Computed properties of Cd3SbI3 (Pm-3m)

This crystal was derived from Ca3SbBr3 (Pm-3m; itself a constructed crystal) by replacing Ca by Cd, then replacing Br by I.

Method
The geometry is from r2SCAN (VASP, 450 eV cutoff) under symmetry constraints. Values from the hybrid HSE06 (VASP) and PBEsol (VASP) follow a separate relaxation.

Computing times, on virtual CPUs of a shared Intel Xeon server
Method | k-points | One run
r2SCAN (VASP) | 7×7×7 | not given
r2SCAN (GPAW) | 7×7×7 | 5.3 min on 8 CPUs
PBEsol (VASP) | 7×7×7 | not given
mTASK (VASP) | 7×7×7 | not given
SCAN (VASP) | 7×7×7 | not given
sX-LDA (VASP) | 6×6×6 | not given
HSE06 (VASP) | 6×6×6 | not given
One run is the wall time to compute the 7-atom cell from scratch, at fixed geometry with those k-points, plus any analysis of its bands, orbitals and charges, which differs between methods. sX-LDA (VASP) takes its exact exchange from every second k-point along each axis. HSE06 (VASP) takes its exact exchange from every second k-point along each axis.

A machine-learned potential finds that this structure, once disturbed, distorts and gains at least 105 meV per atom. The formation energy's elemental references include the I2 molecule. HSE06 tends to make a metal's bands too wide and its moments too large, so a GGA is often nearer to measurement. The density of states is a broadened average over interpolated bands, and can be 20% or more from the value at the Fermi level itself.

Structure
data_Cd3SbI3
_symmetry_space_group_name_H-M 'Pm-3m'
_symmetry_Int_Tables_number 221
_cell_length_a 6.111
_cell_length_b 6.111
_cell_length_c 6.111
_cell_angle_alpha 90
_cell_angle_beta 90
_cell_angle_gamma 90
loop_
_atom_site_label
_atom_site_fract_x
_atom_site_fract_y
_atom_site_fract_z
Cd1 0 0.5 0.5
I1 0 0 0.5
Sb1 0.5 0.5 0.5

Properties
Property | Method and value
Formation energy (eV/atom) | r2SCAN gives −0.469, HSE06 gives −0.388, PBEsol gives −0.382
Volume per atom (Å³) | r2SCAN gives 32.60, HSE06 gives 32.53, PBEsol gives 31.24
Bulk modulus (GPa) | r2SCAN gives 39, PBEsol gives 41
Density of states at E_F (states/eV per atom) | r2SCAN gives 0.24, HSE06 gives 0.17, PBEsol gives 0.32
Shear modulus (GPa) | r2SCAN gives 17, PBEsol gives 16
Debye temperature from elasticity (K) | r2SCAN gives 175, PBEsol gives 170

It has no band gap in r2SCAN, and the states at the Fermi level are mainly I p and Sb p. It has none in sX-LDA or HSE06 either.

Stability
At 0 K, PBEsol finds no imaginary vibration at the zone centre, though the machine-learned potential PET-OMat-S finds it unstable, with imaginary vibration in a supercell of 56 atoms (down to 54i cm⁻¹).